Relaxed crystal structures

Ni3Fe2(SeO3)6·2H2O (P-1), relaxed in r2SCAN+U+rVV10:
{"group": "P-1", "cell": {"a": 6.456, "b": 7.977, "c": 8.392, "alpha": 85.77, "beta": 81.11, "gamma": 76.11}, "sites": [["Ni", "1a", 0, 0, 0], ["Ni", "2i", 0.1768, 0.3191, 0.7328], ["Fe", "2i", 0.3529, 0.6035, 0.8743], ["H", "2i", 0.18, 0.5241, 0.4547], ["H", "2i", 0.3616, 0.3521, 0.444], ["Se", "2i", 0.1789, 0.2902, 0.1414], ["Se", "2i", 0.2417, 0.9314, 0.6165], ["Se", "2i", 0.3108, 0.7902, 0.2292], ["O", "2i", 0.03, 0.9434, 0.768], ["O", "2i", 0.0711, 0.5665, 0.8295], ["O", "2i", 0.1148, 0.6975, 0.3214], ["O", "2i", 0.1693, 0.2008, 0.9658], ["O", "2i", 0.2166, 0.4043, 0.4976], ["O", "2i", 0.2707, 0.7991, 0.0261], ["O", "2i", 0.336, 0.4382, 0.0758], ["O", "2i", 0.3562, 0.0877, 0.6549], ["O", "2i", 0.4147, 0.7472, 0.6839], ["O", "2i", 0.4663, 0.379, 0.7573]]}

Ni3Ge2O5(OH)4 (P31m), relaxed in r2SCAN+U+rVV10:
{"group": "P31m", "cell": {"a": 5.37, "c": 7.352}, "sites": [["Ni", "3c", 0.3309, 0, 0], ["Ge", "2b", "1/3", "2/3", 0.3859], ["O", "1a", 0, 0, 0.1475], ["O", "2b", "1/3", "2/3", 0.1526], ["O", "3c", 0.5888, 0, 0.4807], ["O", "3c", 0.6652, 0, 0.8705], ["H", "1a", 0, 0, 0.2785], ["H", "3c", 0.6607, 0, 0.7391]]}

Ni3Si2O5(OH)4 (P31m), relaxed in r2SCAN+U+rVV10:
{"group": "P31m", "cell": {"a": 5.285, "c": 7.191}, "sites": [["Ni", "3c", 0.3324, 0, 0], ["H", "1a", 0, 0, 0.2855], ["H", "3c", 0.6553, 0, 0.7303], ["Si", "2b", "1/3", "2/3", 0.3819], ["O", "1a", 0, 0, 0.1518], ["O", "2b", "1/3", "2/3", 0.1602], ["O", "3c", 0.5135, 0, 0.4662], ["O", "3c", 0.6657, 0, 0.864]]}

Mg4NiO4(OH)2 (P-3m1), relaxed in r2SCAN+U+rVV10:
{"group": "P-3m1", "cell": {"a": 3.003, "c": 14.472}, "sites": [["Mg", "2d", "1/3", "2/3", 0.1642], ["Mg", "2d", "1/3", "2/3", 0.6684], ["Ni", "1a", 0, 0, 0], ["O", "2c", 0, 0, 0.2478], ["O", "2d", "1/3", "2/3", 0.405], ["O", "2d", "1/3", "2/3", 0.9171], ["H", "2d", "1/3", "2/3", 0.4712]]}

Mg4NiO4(OH)2 (R-3m), relaxed in r2SCAN+U+rVV10:
{"group": "R-3m", "cell": {"a": 3.006, "c": 42.803}, "sites": [["Ni", "3a", 0, 0, 0], ["Mg", "6c", 0, 0, 0.2778], ["Mg", "6c", 0, 0, 0.4454], ["O", "6c", 0, 0, 0.3614], ["O", "6c", 0, 0, 0.0837], ["O", "6c", 0, 0, 0.1965], ["H", "6c", 0, 0, 0.1741]]}

Mg4NiO4(OH)2 (P-3), relaxed in r2SCAN+U+rVV10:
{"group": "P-3", "cell": {"a": 5.2, "c": 14.415}, "sites": [["Ni", "1a", 0, 0, 0], ["Ni", "2d", "1/3", "2/3", 0], ["Mg", "6g", 0.3336, 0.0004, 0.1649], ["Mg", "6g", 0.333, 0.0003, 0.6671], ["O", "2c", 0, 0, 0.2488], ["O", "2d", "1/3", "2/3", 0.2497], ["O", "2d", "1/3", "2/3", 0.752], ["O", "6g", 0.3348, 0.0012, 0.4071], ["O", "6g", 0.3336, 0.0006, 0.9167], ["H", "6g", 0.3574, 0.048, 0.472]]}
